Relaxed point defects in Fe2Zn11 (I-43m)

Each is one defect in a periodic cell, named by the atoms that it adds and removes. Nearby atoms may have rearranged, and its site needn't be the most stable one. Unless it was free, the lattice is the bulk crystal's, which may come from another functional.

One Fe vacancy (Fe15Zn88, net moment 28.7 μB), relaxed in r2SCAN:
103
Lattice="-8.9106 -8.9106 0 -8.9106 0 8.9106 17.8212 17.8212 -17.8212" pbc="T T T"
Zn 11.673 11.673 -17.43
Zn 15.075 15.075 -17.416
Zn 7.962 7.962 -16.854
Zn 9.872 9.872 -16.86
Zn 13.371 13.371 -16.524
Zn 9.301 11.673 -15.058
Zn 15.066 17.418 -15.076
Fe 11.825 11.825 -14.907
Fe 14.9 14.9 -14.902
Zn 8.926 8.926 -14.657
Zn 12.41 14.325 -14.322
Zn 7.203 10.598 -13.755
Zn 10.208 13.371 -13.361
Zn 4.492 7.621 -13.329
Zn 10.613 10.613 -12.963
Zn 7.202 7.202 -12.929
Zn 3.499 3.499 -12.407
Zn 5.385 5.385 -12.436
Zn 8.889 8.889 -12.059
Fe 5.986 11.83 -11.835
Fe 11.83 14.9 -11.832
Zn 8.505 11.656 -11.652
Zn 9.316 15.075 -11.657
Zn 11.656 17.418 -11.666
Zn 6.173 9.289 -11.648
Zn 1.711 4.042 -10.619
Zn 4.892 7.202 -10.619
Zn 4.066 10.598 -10.619
Zn 7.206 13.771 -10.616
Fe 10.43 10.43 -10.436
Zn 4.492 4.492 -10.2
Zn 0.967 7.962 -9.86
Zn 7.963 9.85 -9.858
Zn 2.745 6.155 -9.313
Zn 6.169 11.656 -9.316
Zn 0.006 3.174 -8.904
Zn 3.164 8.926 -8.895
Zn 5.762 8.889 -8.932
Zn 8.909 14.667 -8.912
Zn 2.757 2.757 -8.52
Zn 6.173 6.173 -8.532
Zn 7.963 7.963 -7.971
Zn 0.964 0.964 -7.946
Zn 4.455 4.455 -7.617
Fe 1.544 7.371 -7.366
Fe 7.385 10.43 -7.391
Zn -1.709 4.042 -7.199
Zn 1.695 4.846 -7.215
Zn 4.066 7.203 -7.224
Zn 4.858 10.613 -7.208
Zn -2.741 -0.405 -6.165
Zn 0.391 2.757 -6.153
Zn -0.403 6.155 -6.165
Zn 2.763 9.301 -6.148
Fe 2.913 2.913 -5.997
Fe 5.986 5.986 -5.991
Zn 0.006 0.006 -5.737
Zn -3.496 3.499 -5.411
Zn 3.495 5.413 -5.415
Zn -1.709 1.711 -4.869
Zn 1.687 7.203 -4.844
Zn -4.45 1.297 -4.45
Zn 1.294 4.455 -4.456
Zn 4.453 7.622 -4.458
Zn -1.289 4.492 -4.419
Zn -1.705 -1.705 -4.05
Zn 1.695 1.695 -4.064
Zn -3.497 -3.497 -3.497
Zn 3.495 3.495 -3.498
Zn -0.001 -0.001 -3.154
Fe -2.922 2.919 -2.922
Fe 2.92 5.986 -2.924
Zn -0.403 2.745 -2.756
Zn -6.165 -0.405 -2.741
Zn -2.747 0.405 -2.747
Zn 0.379 6.173 -2.737
Zn -4.05 -1.705 -1.705
Zn -4.869 1.711 -1.709
Zn 1.687 4.066 -1.708
Zn -1.709 4.892 -1.709
Fe -7.366 -7.366 -1.54
Fe -1.531 -1.531 -1.531
Zn -4.458 -4.458 -1.288
Zn -0.949 0.967 -0.949
Zn 0.939 7.963 -0.948
Zn -6.165 -2.741 -0.405
Zn -2.756 2.745 -0.403
Zn -8.895 -5.746 0.016
Zn -5.737 0.006 0.006
Zn -3.154 -0.001 -0.001
Zn -0.022 5.762 -0.022
Fe -10.45 -7.366 1.544
Fe -7.391 -1.526 1.52
Zn -7.208 -4.052 1.702
Zn -4.869 -1.709 1.711
Zn -4.064 1.695 1.695
Zn -1.708 4.066 1.687
Zn -9.316 -2.741 2.746
Zn -6.153 0.391 2.757
Zn -3.498 3.495 3.495
Zn -7.199 -1.709 4.042
Zn -10.199 -4.458 4.453
Zn -4.456 1.294 4.455

One Zn vacancy (Fe16Zn87, net moment 32.4 μB), relaxed in r2SCAN:
103
Lattice="-8.9106 -8.9106 0 -8.9106 0 8.9106 17.8212 17.8212 -17.8212" pbc="T T T"
Zn 15.07 15.07 -17.413
Zn 11.463 11.463 -17.269
Zn 8 8 -16.863
Zn 13.321 13.321 -16.552
Zn 9.463 11.463 -15.269
Zn 6.169 8.521 -15.067
Fe 5.995 5.995 -14.895
Fe 11.904 11.904 -14.828
Zn 8.927 8.927 -14.721
Zn 12.428 14.35 -14.304
Zn 7.253 10.649 -13.787
Zn 10.18 13.321 -13.411
Zn 4.472 7.632 -13.349
Zn 7.235 7.235 -12.978
Zn 10.625 10.625 -12.993
Zn 3.517 3.517 -12.382
Zn 5.443 5.443 -12.378
Zn 8.924 8.924 -12.087
Fe 2.927 5.995 -11.826
Fe 5.995 11.823 -11.827
Zn 2.754 8.521 -11.653
Zn 6.145 9.311 -11.677
Zn 8.521 11.682 -11.67
Zn 9.319 15.07 -11.662
Zn 1.699 4.067 -10.605
Zn 4.843 7.235 -10.587
Zn 4.034 10.649 -10.568
Zn 7.189 13.799 -10.632
Fe 10.45 10.45 -10.466
Fe 7.374 7.374 -10.447
Zn 4.472 4.472 -10.189
Zn 7.941 9.869 -9.88
Zn 0.958 8 -9.821
Zn 2.754 6.169 -9.3
Zn 6.151 11.682 -9.3
Zn 3.1 8.927 -8.894
Zn 5.734 8.924 -8.897
Zn 8.899 12.063 -8.922
Zn 8.911 14.65 -8.91
Zn 2.734 2.734 -8.516
Zn 6.145 6.145 -8.51
Zn 0.93 0.93 -7.98
Zn 7.941 7.941 -7.952
Zn 4.447 4.447 -7.615
Fe 1.52 7.394 -7.391
Fe 7.356 10.45 -7.372
Zn -1.695 4.067 -7.212
Zn 1.692 4.816 -7.218
Zn 4.034 7.253 -7.173
Zn 4.828 10.625 -7.196
Zn 2.552 9.463 -6.358
Zn 0.394 2.734 -6.176
Zn -0.39 6.169 -6.157
Zn -2.759 -0.39 -6.14
Fe 2.921 2.921 -5.99
Fe 5.995 5.995 -5.998
Zn -0.012 -0.012 -5.758
Zn -3.472 3.517 -5.394
Zn 3.488 5.421 -5.422
Zn 1.738 7.253 -4.876
Zn -1.695 1.699 -4.843
Zn 1.295 4.447 -4.463
Zn 4.41 10.18 -4.501
Zn -4.44 -1.296 -4.44
Zn -1.278 4.472 -4.438
Zn 1.692 1.692 -4.095
Zn -1.722 -1.722 -4.022
Zn -3.524 -3.524 -3.524
Zn 3.488 3.488 -3.49
Zn 0 0 -3.171
Fe -2.915 2.927 -2.915
Fe 2.913 5.995 -2.916
Zn -6.14 -0.39 -2.759
Zn -2.751 0.408 -2.751
Zn 0.4 6.145 -2.766
Zn -0.39 2.754 -2.742
Zn -7.173 -4.876 -1.657
Zn -4.022 -1.722 -1.722
Zn -4.843 1.699 -1.695
Zn -1.676 4.843 -1.676
Fe -7.391 -7.391 -1.516
Fe -1.496 -1.496 -1.496
Zn -4.44 -4.44 -1.296
Zn 0.958 7.941 -0.97
Zn -0.911 0.958 -0.911
Zn -6.14 -2.759 -0.39
Zn -2.742 2.754 -0.39
Zn -8.894 -5.81 0.016
Zn -8.897 -3.176 0.013
Zn -5.758 -0.012 -0.012
Zn -3.171 0 0
Fe -10.427 -7.391 1.52
Fe -7.372 -1.555 1.539
Zn -10.568 -4.876 1.738
Zn -7.196 -4.083 1.715
Zn -4.843 -1.695 1.699
Zn -4.095 1.692 1.692
Zn -6.176 0.394 2.734
Zn -9.3 -2.759 2.771
Zn -3.49 3.488 3.488
Zn -7.212 -1.695 4.067
Zn -4.463 1.295 4.447
Zn -10.207 -4.44 4.471
